Relaxed structures from a DFT study of gaseous BMeI; name: iodo(methyl)boron

They can include metastable forms and fragments. An ion may have rearranged or come apart. Learned potentials proposed many of the starting structures.

The neutral form of BMeI (1 B, 1 C, 3 H and 1 I atoms, doublet), relaxed in ωB97X-D3(BJ):
6
pbc="F F F"
B -0.964 -0.408 0.176
C 0.34 0.095 -0.492
H 1.138 -0.605 -0.207
H 0.29 0.122 -1.582
H 0.633 1.079 -0.112
I -1.437 -0.282 2.217

The cation of BMeI (1 B, 1 C, 3 H and 1 I atoms, charge +1, singlet), relaxed in ωB97X-D3(BJ):
6
pbc="F F F"
B -0.576 -0.154 0.612
C 0.427 0.115 -0.454
H 1.27 -0.583 -0.364
H -0.032 -0.01 -1.443
H 0.806 1.141 -0.366
I -1.895 -0.51 2.015

The anion of BMeI (1 B, 1 C, 3 H and 1 I atoms, charge -1, singlet), relaxed in ωB97X-D3(BJ):
6
pbc="F F F"
B -1.209 -0.241 -0.246
C 0.342 0.089 -0.456
H 0.968 -0.705 -0.025
H 0.573 0.181 -1.524
H 0.618 1.023 0.05
I -1.293 -0.347 2.201
